Relaxed structures: Pm-3m RbHgF3(110) on P-3m1 MgAl2C2(10-11)

3 cells of RbHgF3(110) on 4 of MgAl2C2(10-11), with [1-11] along [01-1-1]; the film is strained by +4.5% and −4.4% in the plane and −0.1% along its normal. The learned potential PET-MAD placed the film on the substrate, for up to three pairs of terminations. DFT then relaxed up to 6 Å on each side of the interface, with the rest of the substrate held and the rest of the film rigid, and the same atoms of each slab alone.

The interface (56 Al, 56 C, 63 F, 21 Hg, 28 Mg and 21 Rb atoms), relaxed in r2SCAN+rVV10:
245
Lattice="-5.0493 6.4559 0 -8.4155 -6.4559 0 0 0 53.76" pbc="T T F"
Al -8.418 -4.186 6.732
Al -10.101 2.27 6.732
Al -6.735 2.27 6.732
Al -3.369 2.27 6.732
C -10.1 -3.281 7.173
C -6.734 -3.281 7.173
C -8.417 3.175 7.173
C -5.051 3.175 7.173
Mg -11.779 -1.329 7.309
Mg -8.413 -1.329 7.309
Mg -5.047 -1.329 7.309
Mg -6.73 5.126 7.309
C -8.417 -6.055 7.546
C -10.1 0.401 7.546
C -6.734 0.401 7.546
C -3.368 0.401 7.546
Al -11.784 1.175 8.256
Al -8.418 1.175 8.256
Al -5.052 1.175 8.256
Al -1.686 1.175 8.256
Al -10.099 -2.803 9.133
Al -6.733 -2.803 9.133
Al -8.416 3.653 9.133
Al -5.049 3.653 9.133
C -11.781 -1.952 9.812
C -8.415 -1.952 9.812
C -5.049 -1.952 9.812
C -6.732 4.504 9.812
Mg -10.1 -0.126 10.018
Mg -6.734 -0.126 10.018
Mg -3.367 -0.126 10.018
Mg -5.051 6.33 10.018
C -6.732 -4.766 10.189
C -8.415 1.69 10.189
C -5.049 1.69 10.189
C -1.683 1.69 10.189
Al -8.416 -3.898 10.812
Al -10.099 2.558 10.812
Al -6.733 2.558 10.812
Al -3.367 2.558 10.812
Al -11.782 -1.488 11.769
Al -8.415 -1.488 11.769
Al -5.049 -1.488 11.769
Al -6.732 4.968 11.769
C -10.099 -0.635 12.427
C -6.732 -0.635 12.427
C -3.366 -0.635 12.427
C -5.049 5.821 12.427
Mg -11.782 1.19 12.592
Mg -8.415 1.19 12.592
Mg -5.049 1.19 12.592
Mg -1.683 1.19 12.592
C -8.415 -3.441 12.758
C -5.049 -3.441 12.758
C -6.732 3.015 12.758
C -3.366 3.015 12.758
Al -10.099 -2.587 13.415
Al -6.732 -2.587 13.415
Al -8.415 3.868 13.415
Al -5.049 3.868 13.415
Al -10.099 -0.171 14.37
Al -6.732 -0.171 14.37
Al -3.366 -0.171 14.37
Al -5.049 6.284 14.37
C -11.782 0.682 15.028
C -8.415 0.682 15.028
C -5.049 0.682 15.028
C -1.683 0.682 15.028
Mg -8.415 -3.949 15.193
Mg -10.099 2.507 15.193
Mg -6.732 2.507 15.193
Mg -3.366 2.507 15.193
C -10.099 -2.124 15.359
C -6.732 -2.124 15.359
C -3.366 -2.124 15.359
C -5.049 4.332 15.359
Al -11.782 -1.271 16.016
Al -8.416 -1.271 16.016
Al -5.049 -1.271 16.016
Al -1.683 -1.271 16.016
Al -11.782 1.145 16.972
Al -8.415 1.145 16.972
Al -5.049 1.145 16.972
Al -1.683 1.145 16.972
C -8.416 -4.458 17.629
C -10.099 1.998 17.629
C -6.732 1.998 17.629
C -3.366 1.998 17.629
Mg -10.099 -2.633 17.794
Mg -6.732 -2.633 17.794
Mg -8.415 3.823 17.794
Mg -5.049 3.823 17.794
C -11.782 -0.808 17.96
C -8.415 -0.808 17.96
C -5.049 -0.808 17.96
C -1.683 -0.808 17.96
Al -8.409 -6.401 18.635
Al -10.117 0.067 18.617
Al -6.741 0.054 18.639
Al -3.353 0.072 18.601
Al -8.445 -3.988 19.615
Al -10.064 2.425 19.628
Al -6.644 2.416 19.641
Al -3.443 2.429 19.628
C -5.043 3.512 20.045
C -10.141 -3.084 20.108
Mg -4.958 -1.425 20.176
C -6.722 -3.113 20.286
Mg -8.609 -1.26 20.339
C -8.38 3.315 20.262
Mg -6.665 5.087 20.327
Mg -11.812 -1.308 20.381
C -3.41 0.507 20.515
C -8.388 -5.878 20.583
C -6.735 0.503 20.569
C -10.089 0.574 20.614
Al -6.73 -4.963 21.347
Al -1.746 1.151 21.36
Al -8.327 1.392 21.404
Al -5.054 0.678 21.704
Al -6.808 -1.993 22.023
Al -5.035 3.638 22.005
Al -10.15 -2.786 22.06
Al -3.332 -2.351 22.146
C -5.049 -1.498 22.644
C -11.784 -1.892 22.744
C -8.569 -1.819 22.736
C -6.612 4.72 22.682
Mg -10.128 -0.262 22.926
Mg -13.223 -0.291 23.057
C -1.698 1.922 23.159
C -5.101 1.954 23.216
C -8.482 2.194 23.264
C -6.718 -4.583 23.367
Al -5.164 -3.288 23.709
Al -8.458 -3.555 23.809
Al -3.391 2.773 23.79
Al -6.661 3.021 23.833
Mg -2.184 -0.104 24.063
Mg -5.3 -0.042 24.323
F -0.451 -0.163 24.916
Hg -8.45 1.286 25.218
F -3.618 -0.281 25.26
Hg -11.627 0.999 25.334
F -5.237 -2.902 25.382
F -8.476 -3.439 25.531
F -6.679 3.361 25.522
F -6.518 -0.122 25.714
Hg -3.258 2.409 26.436
Rb -9.409 -1.533 27.197
F -11.723 0.246 27.287
F -8.661 0.995 27.28
Rb -5.736 5.187 27.336
Rb -4.905 -1.362 27.468
F -2.638 0.836 28.268
F -3.34 4 28.649
F -7.258 -2.364 28.712
F -7.779 3.986 28.808
Hg -11.765 -0.636 29.932
Hg -7.312 -0.631 30.019
Hg -2.829 -0.617 30.01
F -9.559 -0.384 30.023
F -5.131 -0.138 30.023
F -5.538 6.02 30.12
Rb -9.327 -3.942 30.203
Rb -9.738 2.48 30.175
Rb -5.345 2.688 30.262
F -11.607 -2.276 31.601
F -7.119 -2.276 31.601
F -11.888 0.952 31.601
F -7.399 0.952 31.601
F -2.911 0.952 31.601
F -7.68 4.18 31.601
F -9.223 -3.89 33.2
Hg -6.979 -3.89 33.2
Rb -9.503 -0.662 33.2
Rb -5.015 -0.662 33.2
F -9.784 2.566 33.2
Hg -7.54 2.566 33.2
F -5.295 2.566 33.2
Hg -3.051 2.566 33.2
Rb -5.576 5.794 33.2
F -11.607 -2.276 34.798
F -7.119 -2.276 34.798
F -11.888 0.952 34.798
F -7.399 0.952 34.798
F -2.911 0.952 34.798
F -7.68 4.18 34.798
Rb -9.223 -3.89 36.397
Hg -11.747 -0.662 36.397
F -9.503 -0.662 36.397
Hg -7.259 -0.662 36.397
F -5.015 -0.662 36.397
Hg -2.771 -0.662 36.397
Rb -9.784 2.566 36.397
Rb -5.295 2.566 36.397
F -5.576 5.794 36.397
F -11.607 -2.276 37.996
F -7.119 -2.276 37.996
F -11.888 0.952 37.996
F -7.399 0.952 37.996
F -2.911 0.952 37.996
F -7.68 4.18 37.996
F -9.223 -3.89 39.595
Hg -6.979 -3.89 39.595
Rb -9.503 -0.662 39.595
Rb -5.015 -0.662 39.595
F -9.784 2.566 39.595
Hg -7.54 2.566 39.595
F -5.295 2.566 39.595
Hg -3.051 2.566 39.595
Rb -5.576 5.794 39.595
F -11.607 -2.276 41.194
F -7.119 -2.276 41.194
F -11.888 0.952 41.194
F -7.399 0.952 41.194
F -2.911 0.952 41.194
F -7.68 4.18 41.194
Rb -9.212 -3.839 42.724
Rb -9.773 2.617 42.724
Rb -5.285 2.617 42.724
F -9.488 -0.899 42.774
F -4.999 -0.899 42.774
Hg -11.725 -0.663 42.812
Hg -7.236 -0.663 42.812
Hg -2.748 -0.663 42.812
F -5.56 5.557 42.774
F -6.949 -5.242 44.014
F -7.51 1.214 44.014
F -3.022 1.214 44.014
F -11.601 -2.064 44.699
F -7.113 -2.064 44.699
F -7.674 4.392 44.699
Rb -9.482 -0.515 45.801
Rb -4.994 -0.515 45.801
Rb -5.555 5.941 45.801
F -9.228 -3.392 45.905
F -4.74 -3.392 45.905
F -5.301 3.064 45.905
Hg -6.993 -3.868 45.951
Hg -7.554 2.588 45.951
Hg -3.066 2.588 45.951
F -11.779 0.745 46.933
F -7.291 0.745 46.933
F -2.802 0.745 46.933

The strained slab of Pm-3m RbHgF3(110) alone (63 F, 21 Hg and 21 Rb atoms), relaxed in r2SCAN+rVV10:
105
Lattice="-5.0493 6.4559 0 -8.4155 -6.4559 0 0 0 34.56" pbc="T T F"
F -2.826 0.635 6.804
F -11.775 0.837 6.781
F -7.3 0.771 6.752
F -5.215 3.255 7.483
Hg -3.161 2.533 7.733
Hg -7.019 -3.848 7.818
Hg -7.463 2.552 7.789
F -9.373 -3.55 7.917
Rb -4.983 -0.62 7.924
Rb -9.529 -0.519 7.894
Rb -5.569 6.024 7.883
F -9.757 2.81 8.16
F -7.248 -1.988 8.842
F -7.531 4.327 8.982
F -11.619 -2.139 9.206
F -7.156 1.098 9.647
F -7.201 -5.219 9.717
F -3.312 1.147 9.674
F -4.987 -1.198 10.843
Rb -9.416 -3.774 10.928
F -9.48 -0.706 10.878
Hg -7.197 -0.718 10.908
Hg -2.799 -0.678 10.878
Hg -11.777 -0.627 10.893
Rb -9.693 2.43 11.023
F -5.639 5.59 11.007
Rb -5.304 2.701 11.054
F -11.627 -2.282 12.503
F -7.139 -2.282 12.503
F -11.908 0.946 12.503
F -7.419 0.946 12.503
F -2.931 0.946 12.503
F -7.7 4.174 12.503
F -9.243 -3.896 14.102
Hg -6.998 -3.896 14.102
Rb -9.523 -0.668 14.102
Rb -5.035 -0.668 14.102
F -9.804 2.56 14.102
Hg -7.559 2.56 14.102
F -5.315 2.56 14.102
Hg -3.071 2.56 14.102
Rb -5.596 5.788 14.102
F -11.627 -2.282 15.701
F -7.139 -2.282 15.701
F -11.908 0.946 15.701
F -7.419 0.946 15.701
F -2.931 0.946 15.701
F -7.7 4.174 15.701
Rb -9.243 -3.896 17.3
Hg -11.767 -0.668 17.3
F -9.523 -0.668 17.3
Hg -7.279 -0.668 17.3
F -5.035 -0.668 17.3
Hg -2.791 -0.668 17.3
Rb -9.804 2.56 17.3
Rb -5.315 2.56 17.3
F -5.596 5.788 17.3
F -11.627 -2.282 18.899
F -7.139 -2.282 18.899
F -11.908 0.946 18.899
F -7.419 0.946 18.899
F -2.931 0.946 18.899
F -7.7 4.174 18.899
F -9.243 -3.896 20.498
Hg -6.998 -3.896 20.498
Rb -9.523 -0.668 20.498
Rb -5.035 -0.668 20.498
F -9.804 2.56 20.498
Hg -7.559 2.56 20.498
F -5.315 2.56 20.498
Hg -3.071 2.56 20.498
Rb -5.596 5.788 20.498
F -11.627 -2.282 22.097
F -7.139 -2.282 22.097
F -11.908 0.946 22.097
F -7.419 0.946 22.097
F -2.931 0.946 22.097
F -7.7 4.174 22.097
Rb -9.232 -3.846 23.627
Rb -9.793 2.61 23.627
Rb -5.305 2.61 23.627
F -9.507 -0.906 23.677
F -5.019 -0.906 23.677
Hg -11.744 -0.67 23.715
Hg -7.256 -0.67 23.715
Hg -2.768 -0.67 23.715
F -5.58 5.55 23.677
F -6.969 -5.249 24.917
F -7.53 1.207 24.917
F -3.041 1.207 24.917
F -11.621 -2.07 25.602
F -7.133 -2.07 25.602
F -7.694 4.385 25.602
Rb -9.502 -0.522 26.703
Rb -5.014 -0.522 26.703
Rb -5.575 5.934 26.703
F -9.248 -3.399 26.808
F -4.76 -3.399 26.808
F -5.321 3.058 26.808
Hg -7.013 -3.875 26.854
Hg -7.574 2.581 26.854
Hg -3.085 2.581 26.854
F -11.799 0.738 27.836
F -7.31 0.738 27.836
F -2.822 0.738 27.836
